Relaxed point defects in NaGaP (C2/m)

Each is one defect in a periodic cell, named by the atoms that it adds and removes. Nearby atoms may have rearranged, and its site needn't be the most stable one. Unless it was free, the lattice is the bulk crystal's, which may come from another functional.

Na in place of one P atom (Ga16Na17P15, charge -1, atomic moments summing to 0.4 μB), relaxed in r2SCAN+rVV10:
48
Lattice="1.2334 7.6972 -6.8757 -1.2334 7.6972 6.8757 8.3218 0 6.8685" pbc="T T T"
Na 2.07 7.559 -5.343
Na 1.927 8.383 -2.638
Na 3.984 5.683 -2.31
P 1.981 3.698 -1.638
P 2.04 11.382 -1.557
Ga 1.222 6.006 -0.813
Ga 1.182 1.94 -0.368
Ga 1.238 13.269 -0.381
Ga 5.943 7.709 -0.316
Ga 1.283 9.461 -0.131
Ga 3.446 7.896 0.15
Ga 3.469 3.862 0.325
Ga 3.619 11.444 0.445
P 2.658 5.899 1.335
P 2.847 13.414 1.608
P 2.783 1.914 1.705
P 7.704 7.679 1.758
P 2.896 9.638 1.809
Na 0.776 3.925 2.251
Na 5.393 5.883 2.289
Na 0.766 7.767 2.424
Na 5.609 9.55 2.437
Na 0.744 11.519 2.371
Na 2.667 5.794 4.41
Na 3.127 2.289 4.551
Na 7.537 3.956 4.569
Na 7.38 7.527 4.622
Na 7.574 11.478 4.592
Na 2.83 9.562 4.653
P 5.349 5.724 5.278
P 5.68 1.899 5.377
P 0.727 7.62 5.391
P 5.594 9.595 5.398
P 5.526 13.442 5.378
Ga 4.781 3.814 6.604
Ga 4.755 7.654 6.588
Ga 4.688 11.511 6.595
Ga 7.205 5.741 7.2
Ga 2.373 7.689 7.293
Ga 7.105 13.406 7.285
Ga 7.155 1.913 7.356
Ga 7.139 9.633 7.386
P 6.331 3.844 8.541
P 6.329 7.632 8.508
P 6.215 11.575 8.564
Na 4.323 5.708 9.337
Na 4.339 9.569 9.279
Na 6.331 7.634 11.422

Na in place of one P atom (Ga16Na17P15, charge -3, atomic moments summing to 0.4 μB), loosely relaxed in r2SCAN+rVV10:
48
Lattice="1.2334 7.6972 -6.8757 -1.2334 7.6972 6.8757 8.3218 0 6.8685" pbc="T T T"
Na 1.954 8.334 -4.435
Na 1.245 5.599 -3.729
Na 4.045 9.837 -2.266
Na 3.959 6.005 -2.169
Ga 1.689 8.138 -1.557
P 1.968 3.984 -1.468
P 2.161 11.801 -1.525
Ga 1.14 6.014 -0.358
Ga 1.258 13.642 -0.412
Ga 1.22 2.076 -0.282
Ga 5.884 7.681 -0.301
Ga 3.414 7.943 0.308
Ga 3.593 4.057 0.454
Ga 3.571 11.59 0.462
Na 0.857 11.108 1.054
P 7.649 7.675 1.628
P 2.872 2.1 1.653
P 2.843 5.959 1.682
P 2.647 13.583 1.707
P 3.083 9.739 1.845
Na 0.807 7.956 2.267
Na 5.545 5.848 2.402
Na 5.441 13.288 2.45
Na 0.822 4.122 2.452
Na 5.664 9.545 2.523
Na 7.362 7.699 4.524
Na 7.524 3.797 4.644
Na 2.817 6.038 4.559
Na 2.737 9.873 4.573
Na 7.779 11.192 4.741
P 0.757 7.915 5.33
P 5.534 13.429 5.298
P 5.56 1.945 5.397
P 5.544 5.768 5.402
P 5.41 9.586 5.422
Ga 4.769 11.576 6.636
Ga 4.748 3.882 6.674
Ga 4.708 7.662 6.674
Ga 7.226 9.353 7.185
Ga 7.141 13.512 7.165
Ga 7.141 1.954 7.327
Ga 2.297 7.77 7.343
Ga 7.14 5.724 7.425
P 6.388 11.63 8.549
P 6.201 7.586 8.646
P 6.351 3.772 8.66
Na 4.376 9.682 9.313
Na 6.32 7.64 11.487

Ga in place of one Na atom (Ga17Na15P16, charge -2), relaxed in r2SCAN+rVV10:
48
Lattice="1.2334 7.6972 -6.8757 -1.2334 7.6972 6.8757 8.3218 0 6.8685" pbc="T T T"
Ga 2.047 7.916 -4.364
Na 3.961 5.904 -2.418
Na 3.943 9.637 -2.417
P 1.813 7.745 -1.662
P 1.988 3.836 -1.619
P 1.969 11.607 -1.55
Ga 5.913 7.773 -0.541
Ga 1.166 5.753 -0.413
Ga 1.161 9.672 -0.375
Ga 1.099 1.863 -0.316
Ga 1.19 13.54 -0.241
Ga 3.543 7.705 0.249
Ga 3.565 3.826 0.304
Ga 3.675 11.512 0.28
Ga 8.729 9.474 1.354
P 2.773 5.78 1.531
P 7.15 7.698 1.501
P 2.762 9.611 1.541
P 2.817 1.875 1.557
P 2.898 13.428 1.559
Na 0.771 7.691 2.349
Na 5.449 9.751 2.349
Na 0.771 11.693 2.338
Na 0.803 3.888 2.421
Na 5.472 5.64 2.378
Na 7.465 7.684 4.341
Na 2.801 5.735 4.524
Na 2.752 9.613 4.5
Na 7.566 11.535 4.483
Na 7.534 3.692 4.566
P 5.431 1.879 5.022
P 5.551 5.711 5.258
P 0.786 7.672 5.282
P 5.521 9.612 5.259
P 5.563 13.445 5.279
Ga 4.802 3.671 6.401
Ga 4.761 7.648 6.459
Ga 4.748 11.557 6.496
Ga 7.11 5.741 7.21
Ga 2.389 7.666 7.197
Ga 7.114 9.648 7.219
Ga 7.089 13.589 7.333
P 6.251 3.867 8.442
P 6.359 7.7 8.434
P 6.326 11.561 8.462
Na 4.299 9.596 9.12
Na 4.345 5.827 9.259
Na 6.321 7.761 11.486

Ga in place of one Na atom (Ga17Na15P16, charge -4), loosely relaxed in r2SCAN+rVV10:
48
Lattice="1.2334 7.6972 -6.8757 -1.2334 7.6972 6.8757 8.3218 0 6.8685" pbc="T T T"
Ga 2.073 7.71 -4.185
Na 3.856 5.848 -2.489
Na 3.899 9.542 -2.489
P 1.912 3.811 -1.631
P 1.742 7.709 -1.593
P 1.966 11.597 -1.56
Ga 5.913 7.672 -0.703
Ga 1.127 5.707 -0.399
Ga 1.086 1.854 -0.286
Ga 1.161 9.686 -0.35
Ga 1.116 13.576 -0.246
Ga 3.629 3.797 0.244
Ga 3.571 7.698 0.184
Ga 3.667 11.558 0.278
Ga 8.756 6.07 1.438
P 7.024 7.691 1.375
Ga 8.743 9.331 1.403
P 2.824 1.942 1.511
P 2.773 5.77 1.487
P 2.814 9.614 1.534
P 2.867 13.49 1.525
Na 5.434 5.631 2.349
Na 0.793 7.705 2.335
Na 0.79 3.851 2.389
Na 5.481 9.792 2.376
Na 0.829 11.552 2.364
Na 7.475 7.641 4.201
Na 7.508 3.705 4.49
Na 2.782 5.738 4.503
Na 2.808 9.668 4.544
Na 7.53 11.707 4.549
P 5.341 13.439 4.948
P 5.4 1.903 4.968
P 5.535 5.724 5.258
P 0.822 7.71 5.251
P 5.614 9.626 5.257
Ga 4.813 3.651 6.406
Ga 4.779 7.696 6.435
Ga 4.823 11.692 6.427
Ga 7.098 5.719 7.219
Ga 2.399 7.721 7.187
Ga 7.122 9.69 7.243
P 6.382 7.708 8.44
P 6.283 11.627 8.415
P 6.293 3.845 8.466
Na 4.321 5.83 9.086
Na 4.315 9.616 9.071
Na 6.257 7.667 11.724

Ga in place of one Na atom (Ga17Na15P16, charge -1, atomic moments summing to 0.3 μB), loosely relaxed in r2SCAN+rVV10:
48
Lattice="1.2334 7.6972 -6.8757 -1.2334 7.6972 6.8757 8.3218 0 6.8685" pbc="T T T"
Ga 1.857 7.986 -4.481
Na 3.975 5.844 -2.38
Na 3.995 9.598 -2.359
P 1.977 3.824 -1.588
P 1.887 7.707 -1.644
P 1.99 11.581 -1.555
Ga 1.172 5.756 -0.383
Ga 5.907 7.678 -0.418
Ga 1.175 9.645 -0.379
Ga 1.211 1.878 -0.307
Ga 1.194 13.515 -0.262
Ga 3.602 3.855 0.324
Ga 3.523 7.678 0.306
Ga 3.618 11.547 0.341
P 2.853 1.93 1.583
P 2.757 5.755 1.572
P 7.374 7.711 1.558
P 2.769 9.611 1.557
P 2.808 13.458 1.611
Na 5.492 5.738 2.343
Na 5.49 9.686 2.349
Na 0.744 3.74 2.394
Na 0.765 7.687 2.356
Na 0.75 11.634 2.357
Na 7.504 7.7 4.44
Na 7.549 3.81 4.507
Na 2.775 5.74 4.506
Na 2.758 9.614 4.495
Na 7.575 11.523 4.509
P 5.572 1.877 5.271
P 5.537 5.741 5.257
P 0.78 7.68 5.304
P 5.507 9.607 5.27
P 5.569 13.459 5.265
Ga 4.744 3.795 6.466
Ga 4.739 7.666 6.496
Ga 4.753 11.562 6.486
Ga 7.111 5.766 7.216
Ga 7.113 9.638 7.219
Ga 7.153 1.883 7.344
Ga 2.371 7.672 7.252
Ga 7.117 13.542 7.279
P 6.319 11.569 8.449
P 6.308 3.861 8.457
P 6.338 7.704 8.451
Na 4.312 5.782 9.223
Na 4.335 9.619 9.243
Na 6.353 7.678 11.401

Ga in place of one Na atom (Ga17Na15P16, charge -3, atomic moments summing to 0.4 μB), loosely relaxed in r2SCAN+rVV10:
48
Lattice="1.2334 7.6972 -6.8757 -1.2334 7.6972 6.8757 8.3218 0 6.8685" pbc="T T T"
Ga 1.918 7.703 -4.198
Na 3.881 5.852 -2.487
Na 3.891 9.543 -2.494
P 1.949 3.824 -1.622
P 1.756 7.701 -1.635
P 1.983 11.59 -1.57
Ga 5.912 7.684 -0.688
Ga 1.151 5.72 -0.394
Ga 1.172 9.671 -0.373
Ga 1.133 1.87 -0.303
Ga 1.145 13.55 -0.28
Ga 3.582 7.691 0.215
Ga 3.638 3.823 0.265
Ga 3.648 11.555 0.297
Ga 8.736 6.049 1.319
Ga 8.724 9.358 1.286
P 7.035 7.695 1.394
P 2.831 1.932 1.504
P 2.779 5.777 1.508
P 2.803 9.606 1.531
P 2.849 13.507 1.527
Na 0.78 7.703 2.34
Na 0.814 3.831 2.391
Na 5.458 5.607 2.367
Na 5.476 9.792 2.387
Na 0.836 11.557 2.366
Na 7.437 7.662 4.241
Na 7.523 3.696 4.515
Na 2.792 5.75 4.511
Na 2.806 9.654 4.539
Na 7.534 11.706 4.555
P 5.369 1.924 4.992
P 5.354 13.45 4.981
P 0.785 7.709 5.244
P 5.546 5.726 5.274
P 5.587 9.643 5.272
Ga 4.809 3.677 6.435
Ga 4.828 11.696 6.444
Ga 4.783 7.696 6.453
Ga 7.112 5.725 7.225
Ga 2.388 7.715 7.169
Ga 7.132 9.669 7.232
P 6.366 7.703 8.44
P 6.328 11.607 8.436
P 6.322 3.824 8.471
Na 4.313 5.803 9.1
Na 4.311 9.622 9.088
Na 6.241 7.677 11.682

P in place of one Na atom (Ga16Na15P17, charge -2), relaxed in r2SCAN+rVV10:
48
Lattice="1.2334 7.6972 -6.8757 -1.2334 7.6972 6.8757 8.3218 0 6.8685" pbc="T T T"
P 1.956 7.677 -3.397
Na 3.998 5.927 -2.433
Na 3.997 9.453 -2.426
P 1.969 3.869 -1.577
P 1.946 11.517 -1.586
P 1.796 7.686 -1.273
Ga 5.946 7.703 -0.484
Ga 1.243 1.924 -0.301
Ga 1.239 13.488 -0.316
Ga 1.144 5.651 -0.196
Ga 1.14 9.731 -0.201
Ga 3.644 3.893 0.294
Ga 3.606 7.695 0.326
Ga 3.64 11.49 0.261
P 7.408 7.714 1.435
P 2.927 1.989 1.507
P 2.934 13.407 1.477
P 2.838 5.765 1.601
P 2.846 9.636 1.591
Na 0.805 7.705 2.339
Na 5.524 5.791 2.362
Na 5.521 9.625 2.364
Na 0.458 2.767 2.635
Na 0.513 12.549 2.617
Na 7.579 7.692 4.313
Na 7.574 3.847 4.51
Na 2.752 5.673 4.49
Na 2.763 9.708 4.487
Na 7.548 11.568 4.501
P 5.613 1.907 5.164
P 5.591 13.489 5.172
P 5.571 5.769 5.272
P 0.789 7.704 5.281
P 5.586 9.624 5.271
Ga 4.762 3.773 6.41
Ga 4.771 11.615 6.432
Ga 4.774 7.703 6.483
Ga 7.121 1.882 7.176
Ga 2.402 7.705 7.216
Ga 7.121 13.542 7.189
Ga 7.101 5.707 7.29
Ga 7.103 9.695 7.302
P 6.252 3.791 8.447
P 6.348 7.701 8.466
P 6.278 11.635 8.456
Na 4.346 5.777 9.179
Na 4.359 9.642 9.172
Na 6.393 7.688 11.355

P in place of one Na atom (Ga16Na15P17, charge -4), relaxed in r2SCAN+rVV10:
48
Lattice="1.2334 7.6972 -6.8757 -1.2334 7.6972 6.8757 8.3218 0 6.8685" pbc="T T T"
P 1.847 7.917 -4.44
Na 3.743 9.354 -2.671
Na 3.801 6.093 -2.591
P 2.009 3.967 -1.693
P 2.079 11.401 -1.618
P 1.726 7.644 -1.309
Ga 5.779 7.758 -0.642
Ga 1.218 2.004 -0.44
Ga 1.206 9.682 -0.274
Ga 1.161 5.673 -0.228
Ga 3.675 3.898 0.206
Ga 3.621 11.51 0.225
Ga 3.484 7.704 0.329
Ga 1.004 14.327 0.491
Ga 8.767 9.259 1.051
P 7.044 7.667 1.337
P 2.887 1.999 1.352
P 3.042 13.451 1.491
P 2.873 5.715 1.643
P 2.824 9.682 1.668
Na 0.763 11.803 2.252
Na 0.845 3.694 2.41
Na 0.837 7.689 2.358
Na 5.485 9.717 2.395
Na 5.509 5.603 2.464
Na 7.715 7.606 4.091
Na 7.532 3.648 4.593
Na 2.773 5.663 4.619
Na 2.797 9.698 4.585
Na 7.695 11.676 4.591
P 5.309 1.891 4.944
P 5.512 13.491 5.125
P 5.642 5.703 5.333
P 0.763 7.687 5.32
P 5.687 9.611 5.255
Ga 4.789 3.627 6.437
Ga 4.806 11.602 6.394
Ga 4.87 7.683 6.46
Ga 2.472 7.721 7.139
Ga 7.134 5.615 7.332
Ga 7.167 9.641 7.283
Ga 6.982 13.519 7.26
P 6.339 3.687 8.517
P 6.398 7.655 8.489
P 6.268 11.534 8.477
Na 4.282 9.569 9.061
Na 4.43 5.697 9.192
Na 6.291 7.766 11.538

P in place of one Na atom (Ga16Na15P17, charge -1, atomic moments summing to 0.5 μB), relaxed in r2SCAN+rVV10:
48
Lattice="1.2334 7.6972 -6.8757 -1.2334 7.6972 6.8757 8.3218 0 6.8685" pbc="T T T"
P 1.862 7.651 -3.448
Na 3.995 5.879 -2.42
Na 3.98 9.484 -2.43
P 1.963 3.857 -1.566
P 1.964 11.525 -1.578
P 1.815 7.68 -1.342
Ga 5.954 7.702 -0.481
Ga 1.234 1.896 -0.316
Ga 1.237 13.499 -0.315
Ga 1.18 5.657 -0.205
Ga 1.182 9.727 -0.218
Ga 3.641 3.878 0.301
Ga 3.635 11.512 0.29
Ga 3.625 7.694 0.399
P 2.906 1.973 1.507
P 7.41 7.714 1.452
P 2.923 13.437 1.496
P 2.842 5.762 1.606
P 2.845 9.637 1.601
Na 5.546 5.752 2.368
Na 0.797 7.702 2.351
Na 5.545 9.667 2.369
Na 0.477 2.837 2.615
Na 0.543 12.446 2.591
Na 7.505 7.696 4.354
Na 7.563 3.827 4.498
Na 2.759 5.691 4.494
Na 2.764 9.689 4.497
Na 7.56 11.59 4.497
P 5.564 1.913 5.182
P 5.576 13.491 5.187
P 5.577 5.767 5.277
P 0.784 7.694 5.27
P 5.589 9.638 5.271
Ga 4.766 3.799 6.439
Ga 4.772 11.605 6.444
Ga 4.77 7.709 6.478
Ga 7.112 1.885 7.165
Ga 2.396 7.709 7.2
Ga 7.124 13.535 7.195
Ga 7.112 5.755 7.271
Ga 7.117 9.664 7.277
P 6.301 3.82 8.423
P 6.311 11.605 8.437
P 6.34 7.711 8.459
Na 4.349 5.783 9.181
Na 4.347 9.644 9.171
Na 6.376 7.701 11.356

P in place of one Na atom (Ga16Na15P17, charge -3, atomic moments summing to 0.5 μB), loosely relaxed in r2SCAN+rVV10:
48
Lattice="1.2334 7.6972 -6.8757 -1.2334 7.6972 6.8757 8.3218 0 6.8685" pbc="T T T"
P 2.067 8.339 -4.692
Na 3.913 6.068 -2.554
Na 3.765 9.429 -2.529
P 2.071 3.992 -1.733
P 2.014 11.432 -1.592
P 1.81 7.602 -1.373
Ga 1.247 2.018 -0.608
Ga 5.825 7.741 -0.512
Ga 1.164 5.667 -0.258
Ga 1.212 9.625 -0.315
Ga 3.579 11.505 0.23
Ga 3.599 3.842 0.27
Ga 3.5 7.646 0.363
Ga 1.019 14.317 0.471
P 2.717 1.805 1.396
P 7.188 7.718 1.449
P 3.04 13.446 1.518
P 2.811 9.63 1.643
P 2.824 5.681 1.668
Na 0.82 11.693 2.208
Na 0.789 3.747 2.436
Na 5.516 5.671 2.408
Na 0.803 7.667 2.353
Na 5.48 9.709 2.383
Na 7.688 7.678 4.224
Na 7.524 3.66 4.599
Na 2.773 5.626 4.599
Na 2.801 9.663 4.553
Na 7.659 11.637 4.577
P 5.3 1.856 5.009
P 5.616 5.701 5.294
P 0.752 7.634 5.296
P 5.656 9.617 5.265
P 5.537 13.456 5.251
Ga 4.747 3.657 6.427
Ga 4.868 7.675 6.441
Ga 4.794 11.535 6.498
Ga 2.486 7.657 7.098
Ga 7.116 5.646 7.284
Ga 7.174 9.621 7.281
Ga 6.995 13.516 7.327
Ga 7.492 1.73 7.7
P 6.314 3.73 8.469
P 6.367 7.653 8.475
P 6.306 11.517 8.514
Na 4.21 9.572 9.092
Na 4.425 5.716 9.269
Na 6.276 7.757 11.504

P in place of one Ga atom (Ga15Na16P17, charge -2), relaxed in r2SCAN+rVV10:
48
Lattice="1.2334 7.6972 -6.8757 -1.2334 7.6972 6.8757 8.3218 0 6.8685" pbc="T T T"
Na 1.98 7.64 -4.548
Na 4.014 9.555 -2.468
Na 3.88 5.667 -2.381
P 1.915 3.758 -1.554
P 1.983 7.706 -1.575
P 2.094 11.553 -1.62
Ga 1.136 1.776 -0.385
Ga 1.208 5.729 -0.38
Ga 5.939 7.702 -0.37
Ga 1.2 13.523 -0.35
Ga 1.295 9.687 -0.343
Ga 3.577 3.723 0.297
Ga 3.586 7.624 0.367
Ga 3.476 11.58 0.489
P 2.928 1.669 1.406
P 2.816 5.647 1.581
P 7.524 7.703 1.574
P 2.854 9.498 1.639
P 2.266 13.134 1.751
Na 0.82 3.761 2.301
Na 0.843 7.585 2.348
Na 5.582 9.717 2.32
Na 5.508 5.803 2.423
Na 0.603 11.103 2.52
Na 7.594 7.738 4.475
Na 7.671 11.836 4.496
Na 7.485 3.888 4.558
Na 2.754 9.398 4.744
Na 2.691 6.034 4.85
P 0.376 7.679 5.088
P 5.753 9.807 5.164
P 5.411 13.522 5.204
P 5.516 5.899 5.334
P 5.433 2.038 5.354
Ga 4.975 7.993 6.501
Ga 4.734 11.566 6.456
Ga 4.663 4 6.605
Ga 7.166 5.841 7.229
Ga 7.236 9.76 7.191
Ga 7.107 13.472 7.161
Ga 7.098 1.972 7.277
P 2.916 7.715 7.447
P 6.53 7.814 8.42
P 6.257 11.591 8.439
P 6.347 3.954 8.492
Na 4.078 5.864 9.163
Na 4.361 9.566 9.234
Na 6.091 7.755 11.281

P in place of one Ga atom (Ga15Na16P17, charge -4), loosely relaxed in r2SCAN+rVV10:
48
Lattice="1.2334 7.6972 -6.8757 -1.2334 7.6972 6.8757 8.3218 0 6.8685" pbc="T T T"
Na 2.033 7.681 -4.519
Na 3.903 5.66 -2.352
Na 3.924 9.707 -2.348
P 1.986 3.738 -1.55
P 2.019 7.69 -1.548
P 1.993 11.621 -1.545
Ga 5.954 7.692 -0.393
Ga 1.187 1.804 -0.275
Ga 1.293 5.698 -0.328
Ga 1.297 9.676 -0.322
Ga 1.177 13.561 -0.281
Ga 3.513 3.681 0.448
Ga 3.635 7.685 0.399
Ga 3.507 11.671 0.444
P 2.888 5.787 1.612
P 7.537 7.702 1.566
P 2.909 9.59 1.623
P 2.363 2.166 1.791
P 2.368 13.211 1.776
Na 5.59 5.725 2.334
Na 5.616 9.688 2.333
Na 0.884 7.689 2.381
Na 0.665 4.174 2.484
Na 0.666 11.207 2.477
Na 7.692 7.696 4.413
Na 7.608 3.58 4.488
Na 7.613 11.834 4.488
Na 2.776 6.01 4.813
Na 2.782 9.391 4.752
P 0.296 7.677 5.126
P 5.862 9.749 5.144
P 5.84 5.659 5.15
P 5.41 1.955 5.267
P 5.39 13.432 5.254
Ga 5.152 7.716 6.26
Ga 4.699 3.983 6.498
Ga 4.698 11.409 6.504
P 3.128 7.754 6.978
Ga 7.104 1.993 7.235
Ga 7.244 5.762 7.211
Ga 7.25 9.666 7.209
Ga 7.093 13.425 7.213
P 6.573 7.724 8.409
P 6.264 3.957 8.464
P 6.275 11.483 8.455
Na 4.029 6.025 8.974
Na 4.062 9.424 9.005
Na 6.025 7.688 11.22

P in place of one Ga atom (Ga15Na16P17, charge +1, atomic moments summing to 0.5 μB), loosely relaxed in r2SCAN+rVV10:
48
Lattice="1.2334 7.6972 -6.8757 -1.2334 7.6972 6.8757 8.3218 0 6.8685" pbc="T T T"
Na 1.969 7.698 -4.523
Na 4.018 5.809 -2.372
Na 4.029 9.577 -2.367
P 1.985 3.855 -1.614
P 1.963 7.698 -1.579
P 1.985 11.533 -1.614
Ga 1.158 1.92 -0.41
Ga 1.173 5.762 -0.377
Ga 1.177 9.633 -0.369
Ga 1.164 13.471 -0.403
Ga 5.962 7.698 -0.327
Ga 3.585 3.847 0.298
Ga 3.591 11.551 0.293
Ga 3.554 7.701 0.354
P 2.902 1.769 1.516
P 2.91 13.637 1.509
P 2.742 5.728 1.583
P 7.561 7.7 1.6
P 2.75 9.679 1.587
Na 0.738 3.813 2.327
Na 0.735 11.586 2.329
Na 5.501 5.789 2.375
Na 0.773 7.704 2.381
Na 5.506 9.616 2.377
Na 7.528 3.866 4.543
Na 2.717 5.789 4.499
Na 7.526 7.694 4.531
Na 2.726 9.604 4.5
Na 7.529 11.531 4.539
P 5.523 1.922 5.313
P 5.442 5.805 5.328
P 0.694 7.697 5.276
P 5.447 9.595 5.336
P 5.514 13.466 5.313
Ga 4.738 3.841 6.536
Ga 4.735 11.554 6.549
Ga 4.813 7.7 6.62
Ga 7.111 1.926 7.25
Ga 7.117 5.753 7.238
Ga 7.118 9.65 7.248
Ga 7.111 13.471 7.245
P 2.462 7.703 7.324
P 6.309 3.841 8.482
P 6.366 7.701 8.48
P 6.311 11.565 8.489
Na 4.367 5.773 9.302
Na 4.366 9.631 9.302
Na 6.271 7.692 11.389

P in place of one Ga atom (Ga15Na16P17, charge -1, atomic moments summing to 0.5 μB), loosely relaxed in r2SCAN+rVV10:
48
Lattice="1.2334 7.6972 -6.8757 -1.2334 7.6972 6.8757 8.3218 0 6.8685" pbc="T T T"
Na 1.897 7.689 -4.495
Na 3.947 5.74 -2.406
Na 4.005 9.582 -2.43
P 1.975 3.798 -1.583
P 1.976 7.701 -1.577
P 2.058 11.548 -1.596
Ga 1.179 1.788 -0.429
Ga 1.2 5.735 -0.387
Ga 5.94 7.714 -0.358
Ga 1.226 9.664 -0.364
Ga 1.17 13.545 -0.431
Ga 3.587 3.752 0.312
Ga 3.565 7.687 0.364
Ga 3.554 11.599 0.393
P 2.777 1.733 1.495
P 2.788 5.696 1.579
P 7.533 7.689 1.569
P 2.8 9.627 1.621
P 2.561 13.494 1.591
Na 0.795 3.815 2.345
Na 0.777 7.671 2.302
Na 5.565 9.676 2.333
Na 5.515 5.76 2.385
Na 0.705 11.429 2.404
Na 7.532 3.848 4.546
Na 7.548 7.72 4.504
Na 7.626 11.689 4.516
Na 2.718 5.94 4.673
Na 2.759 9.465 4.652
P 0.523 7.677 5.083
P 5.637 9.724 5.198
P 5.465 1.987 5.323
P 5.497 5.838 5.3
P 5.441 13.498 5.27
Ga 4.771 7.84 6.523
Ga 4.746 11.534 6.492
Ga 4.725 3.937 6.562
Ga 7.128 1.935 7.237
Ga 7.141 5.801 7.198
Ga 7.161 9.675 7.186
Ga 7.107 13.457 7.183
P 2.716 7.588 7.95
P 6.414 7.739 8.394
P 6.366 3.888 8.47
P 6.299 11.553 8.458
Na 4.34 5.781 9.282
Na 4.334 9.575 9.273
Na 6.184 7.729 11.296

One interstitial Na atom (Ga32Na33P32, charge +1), relaxed in r2SCAN+rVV10:
97
Lattice="8.3218 -7.6972 6.8685 8.3218 7.6972 6.8685 -2.4668 0 13.7515" pbc="T T T"
Na 0.759 -0.011 2.369
Na 2.778 -1.922 4.523
Na 2.742 1.919 4.498
P 5.523 -1.917 5.294
P 0.758 0.009 5.302
P 5.453 1.871 5.303
Ga 4.768 3.874 6.479
Ga 4.71 -3.798 6.562
Ga 4.709 -0.045 6.561
Ga 7.095 -5.743 7.234
Ga 7.128 -1.924 7.227
Ga 7.094 1.891 7.234
Ga 7.145 5.772 7.233
Ga 2.319 -0.025 7.268
P 1.635 1.978 8.444
P 6.329 3.841 8.445
P 6.33 -3.838 8.475
P 1.433 -1.932 8.52
P 6.328 -0.023 8.477
Na -0.379 0.283 9.144
Na 9.083 -3.837 9.233
Na 4.262 -1.927 9.237
Na 9.082 -0.013 9.232
Na 9.08 3.855 9.238
Na 4.346 1.932 9.25
Na 6.327 -3.836 11.386
Na 1.553 -1.922 11.411
Na 11.147 -1.921 11.378
Na 6.326 -0.009 11.385
Na 1.567 1.942 11.394
Na 11.065 1.935 11.367
Na 6.328 3.861 11.377
P 9.08 -3.825 12.14
P 13.978 -1.916 12.094
P -0.528 0.007 12.121
P 9.079 -0.009 12.14
P 4.299 -1.918 12.156
P 4.325 1.946 12.19
P 13.777 1.994 12.174
P 9.078 3.853 12.17
Ga 13.09 -0.022 13.346
Ga 8.315 -5.741 13.383
Ga 3.511 -3.846 13.388
Ga 8.281 -1.923 13.388
Ga 3.511 0.002 13.384
Ga 8.314 1.897 13.382
Ga 3.509 3.853 13.413
Ga 8.265 5.774 13.382
Ga 5.916 -5.759 14.109
Ga 10.7 -3.802 14.054
Ga 5.887 -1.925 14.099
Ga 10.699 -0.051 14.053
Ga 1.113 -0.004 14.087
Ga 5.917 1.91 14.111
Ga 10.641 3.871 14.137
Ga 5.881 5.772 14.055
P 5.095 -3.854 15.338
P 0.342 -1.931 15.331
P 9.885 -1.931 15.322
P 5.092 -0.007 15.336
P 14.653 -0.004 15.314
P 0.296 1.905 15.31
P 9.955 1.856 15.309
P 5.152 3.842 15.38
Na 7.945 3.561 16.015
Na 7.865 -3.817 16.104
Na 3.078 -1.927 16.115
Na 12.63 -1.925 16.093
Na 7.863 -0.037 16.102
Na 3.057 1.909 16.108
Na 12.667 1.915 16.118
Na 6.465 5.773 17.183
Na 14.651 -0.006 18.246
Na 5.079 -3.81 18.263
Na 9.864 -1.921 18.253
Na 5.077 -0.031 18.261
Na 9.886 1.911 18.262
Na 5.01 3.56 18.373
P 7.851 -3.84 19.031
P 12.6 -1.917 19.037
P 7.848 0.006 19.028
P 7.797 3.857 18.997
P 12.646 1.919 19.057
Ga 7.027 -5.755 20.259
Ga 7.055 -1.922 20.268
Ga 11.83 0 20.278
Ga 7.028 1.909 20.26
Ga 7.063 5.775 20.313
Ga 9.432 -3.849 20.983
Ga 9.432 -0.002 20.98
Ga 9.436 3.849 20.959
P 8.644 -1.93 22.21
P 13.47 -0.007 22.241
P 8.619 1.929 22.179
Na 11.39 -1.925 22.956
Na 11.381 1.938 22.975
Na 13.331 0.293 25.239
